Relaxed surfaces of CuPt3O4 (Pmna)

Miller indices refer to the conventional cell with roughly a = 5.3 Å, b = 8.7 Å, c = 4.3 Å. A slab's termination, or an adsorbate's site, needn't be the most stable one. Unless it was free, the lattice is the bulk crystal's, which may come from another functional.

A (010) slab (4 Cu, 16 O and 12 Pt atoms), relaxed in r2SCAN+rVV10:
32
Lattice="4.2937 0 0 0 5.2508 0 0 0 31.5126" pbc="T T F"
Cu 2.432 2.625 7.761
O 1.091 1.332 8.102
O 1.091 3.919 8.102
Pt 2.043 0 9.191
Pt 0.079 2.625 9.229
O 3.192 1.313 10.322
O 3.192 3.938 10.322
Pt 4.253 0 11.439
Pt 2.129 2.625 11.44
O 1.043 1.313 12.56
O 1.043 3.938 12.56
Pt 2.14 0 13.67
Pt 4.246 2.625 13.673
O 3.192 1.312 14.776
O 3.192 3.938 14.776
Cu 4.267 0 15.758
Cu 2.121 2.625 15.761
O 1.046 1.313 16.742
O 1.046 3.938 16.742
Pt 2.099 0 17.845
Pt 4.287 2.625 17.849
O 3.19 1.313 18.959
O 3.19 3.938 18.959
Pt 4.276 0 20.078
Pt 2.106 2.625 20.08
O 1.045 1.313 21.197
O 1.045 3.938 21.197
Pt 2.225 0 22.29
Pt 4.189 2.625 22.328
O 3.238 1.293 23.417
O 3.238 3.957 23.417
Cu 0.285 0 23.758

A (010) slab (8 Cu, 32 O and 24 Pt atoms, net moment 3.8 μB), relaxed in r2SCAN+rVV10 with the first 32 atoms held:
64
Lattice="5.2508 0 0 0 8.5875 0 0 0 30.5308" pbc="T T F"
Pt 0 0 11.433
Pt 2.625 2.147 11.433
Pt 0 4.294 11.433
Pt 2.625 6.441 11.433
O 1.313 3.22 12.555
O 3.938 3.22 12.555
O 1.313 7.514 12.555
O 3.938 7.514 12.555
Pt 2.625 0.022 13.669
Pt 0 2.125 13.669
Pt 2.625 4.316 13.669
Pt 0 6.419 13.669
O 1.313 1.073 14.774
O 3.938 1.073 14.774
O 1.313 5.367 14.774
O 3.938 5.367 14.774
Cu 0 0 15.756
Cu 2.625 2.147 15.756
Cu 0 4.294 15.756
Cu 2.625 6.441 15.756
O 1.313 3.22 16.738
O 3.938 3.22 16.738
O 1.313 7.514 16.738
O 3.938 7.514 16.738
Pt 0 2.169 17.843
Pt 2.625 4.272 17.843
Pt 0 6.463 17.843
Pt 2.625 8.566 17.843
O 1.313 1.073 18.958
O 3.938 1.073 18.958
O 1.313 5.367 18.958
O 3.938 5.367 18.958
Cu 0.357 0.344 7.632
Cu 2.268 1.802 7.632
Cu 4.893 4.638 7.632
Cu 2.983 6.096 7.632
O 3.79 3.061 8.061
O 1.165 3.38 8.061
O 1.46 7.355 8.061
O 4.086 7.673 8.061
Pt 5.201 2.225 9.191
Pt 2.575 4.216 9.191
Pt 0.05 6.518 9.191
Pt 2.675 8.51 9.191
O 1.313 1.073 10.33
O 3.938 1.073 10.317
O 1.313 5.367 10.317
O 3.938 5.367 10.33
Pt 2.625 2.167 20.076
Pt 0 4.273 20.076
Pt 2.625 6.461 20.076
Pt 0 8.567 20.076
O 1.313 3.221 21.203
O 3.938 3.221 21.203
O 1.313 7.514 21.203
O 3.938 7.514 21.203
Pt 2.626 0.148 22.27
Pt 0 2.001 22.273
Pt 2.625 4.442 22.27
Pt 0 6.295 22.273
O 1.319 1.084 23.266
O 3.935 1.081 23.266
O 1.316 5.375 23.266
O 3.932 5.378 23.266

A (121) slab (8 Cu, 32 O and 24 Pt atoms, net moment 1.1 μB), relaxed in r2SCAN+rVV10:
64
Lattice="6.7828 0 0 -1.3468 10.9065 0 0 0 23.5634" pbc="T T F"
O 1.71 2.546 7.155
O 2.986 5.343 7.237
O -0.946 10.747 7.156
O 4.37 8.16 7.321
Pt 5.577 0.799 7.711
Pt 0.029 3.389 7.73
Pt 2.044 0.681 7.84
Pt 3.342 3.477 7.854
Pt 1.303 6.07 7.895
Pt 4.661 6.282 7.909
Cu 2.809 8.944 7.851
Cu -0.756 8.956 7.928
O 3.795 1.588 8.447
O 1.086 9.651 8.4
O 5.084 4.343 8.461
O -0.387 7.074 8.545
O 5.763 0.524 9.86
O 0.329 3.318 9.883
O 1.65 6.08 9.884
O 3.054 8.634 9.852
Pt 1.378 9.529 10.407
Pt 0.68 1.416 10.484
Pt 4.079 1.425 10.45
Pt 2.037 4.21 10.498
Pt 5.401 4.186 10.475
Cu -0.045 6.858 10.459
Cu 3.378 6.857 10.51
Pt 4.73 9.526 10.497
O 2.386 2.312 11.139
O 5.087 7.641 11.109
O -0.323 10.418 11.102
O 3.728 5.067 11.168
O 0.337 6.616 12.395
O 1.679 9.371 12.424
O 4.387 1.265 12.461
O 5.761 4.042 12.454
Pt 6.118 2.157 13.066
Cu 0.686 4.826 13.054
Cu 4.11 4.825 13.104
Pt 2.028 7.473 13.066
Pt 5.447 7.497 13.088
Pt -0.015 10.258 13.113
Pt 3.385 10.267 13.079
Pt 2.686 2.154 13.156
O 6.431 0.253 13.704
O 1.011 3.049 13.711
O 2.415 5.603 13.68
O 3.736 8.365 13.68
O 4.451 4.609 15.018
O 5.763 7.34 15.103
O 0.269 10.095 15.116
O 2.979 2.032 15.164
Cu 4.82 2.727 15.635
Pt 3.368 0.096 15.723
Cu 1.255 2.739 15.712
Pt -0.596 5.401 15.654
Pt 2.762 5.613 15.668
Pt 0.723 8.206 15.71
Pt 4.035 8.294 15.833
Pt 5.271 10.884 15.852
O -0.305 3.523 16.242
O 1.078 6.34 16.326
O 5.01 0.936 16.407
O 2.355 9.137 16.409

A (011) slab (6 Cu, 24 O and 18 Pt atoms, net moment 4.5 μB), relaxed in r2SCAN+rVV10 with the first 18 atoms held:
48
Lattice="5.2508 0 0 0 9.6537 0 0 0 25.7569" pbc="T T F"
O 1.313 2.49 10.956
O 3.938 2.49 10.956
Pt 2.625 1.007 11.418
Cu 0 5.834 11.418
O 1.313 9.179 11.881
O 3.938 9.179 11.881
Pt 0 3.001 12.432
Pt 2.625 7.694 12.366
O 1.313 6.236 12.816
O 3.938 6.236 12.816
Pt 0 0.053 13.341
Cu 2.625 4.879 13.341
O 1.313 3.523 13.866
O 3.938 3.523 13.866
Pt 0 6.758 14.249
Pt 2.625 2.065 14.316
O 1.313 0.58 14.801
O 3.938 0.58 14.801
O 1.289 4.384 7.391
Pt 2.723 3.207 7.905
O 1.398 1.586 8.069
O 3.922 1.59 8.071
Cu 0.036 7.052 8.071
Pt 5.01 4.643 8.514
Pt 2.653 0.135 8.604
O 1.357 8.247 8.983
O 3.911 8.21 8.988
Pt 0.028 1.986 9.431
Cu 2.617 6.898 9.63
O 3.898 5.444 10.037
O 1.35 5.503 10.119
Pt 0.003 8.715 10.379
Pt 2.605 4.014 10.541
Pt 2.64 8.701 15.169
Cu 5.224 3.88 15.308
O 3.861 7.18 15.586
O 1.353 7.254 15.691
Pt 2.58 5.689 16.139
Pt 5.234 1.011 16.336
O 3.802 4.162 16.651
O 1.212 4.375 16.768
Cu 2.571 2.753 17.128
Pt 0.328 8.02 17.332
O 1.372 1.375 17.644
Pt 5.04 5.538 17.611
O 3.87 1.386 17.669
Pt 2.594 9.448 17.829
O 3.994 8.188 18.38

A (111) slab (8 Cu, 32 O and 24 Pt atoms, net moment 1.8 μB), relaxed in r2SCAN+rVV10 with the first 22 atoms held:
64
Lattice="6.7828 0 0 2.718 9.2632 0 0 0 26.5799" pbc="T T F"
Pt 3.393 3.147 11.351
Pt 6.757 3.135 11.383
O 3.042 8.673 11.714
O 5.075 4.172 11.764
Pt 2.02 0.457 12.116
Pt 5.412 0.457 12.116
O 3.716 1.504 12.519
O 8.466 6.005 12.468
Pt 6.784 7.043 12.849
Pt 3.365 7.031 12.881
O 7.107 3.576 13.315
O 5.075 8.077 13.265
Cu 2.02 4.492 13.667
Cu 5.412 4.492 13.667
O 3.716 5.409 14.02
O 5.748 0.908 14.07
Pt 4.039 1.942 14.486
Pt 0.675 1.954 14.454
O 7.107 7.48 14.816
O 2.357 2.98 14.866
Pt 5.412 8.528 15.219
Pt 8.803 8.528 15.219
O 5.621 5.986 7.319
Cu 3.892 6.55 7.658
Cu 7.262 6.876 7.828
O 4.315 3.23 7.884
O 2.249 7.516 7.907
Pt 2.614 4.079 8.336
Pt 5.969 4.297 8.326
O 3.021 0.594 8.563
O 7.712 5.145 8.755
Pt 1.367 1.602 8.925
Pt 4.672 1.637 9.014
O 6.414 2.636 9.415
O 4.366 7.226 9.466
Pt 2.684 8.226 9.726
Pt 6.045 8.267 9.777
O 7.769 9.262 10.159
O 3.026 4.774 10.255
Cu 8.063 5.586 10.594
Cu 4.713 5.71 10.629
O 6.419 6.619 10.928
O 1.678 2.121 11.026
O 1.003 0.295 15.566
O 5.763 4.797 15.574
Pt 7.452 5.812 15.946
Pt 4.095 5.874 15.946
O 2.376 6.857 16.279
O 4.408 2.381 16.407
Cu 6.14 3.235 16.793
Cu 2.789 3.399 16.768
O 7.822 4.195 17.08
O 5.728 8.992 17.165
Pt 4.767 0.742 17.546
Pt 1.221 0.627 17.734
O 4.449 6.39 17.904
O 6.408 1.728 18.021
Pt 6.199 7.376 18.284
Pt 2.707 7.45 18.414
O 3.187 3.918 18.567
O 7.82 8.431 18.751
Pt 4.919 4.724 18.914
Pt 1.574 5.035 18.935
O 6.599 5.781 19.388
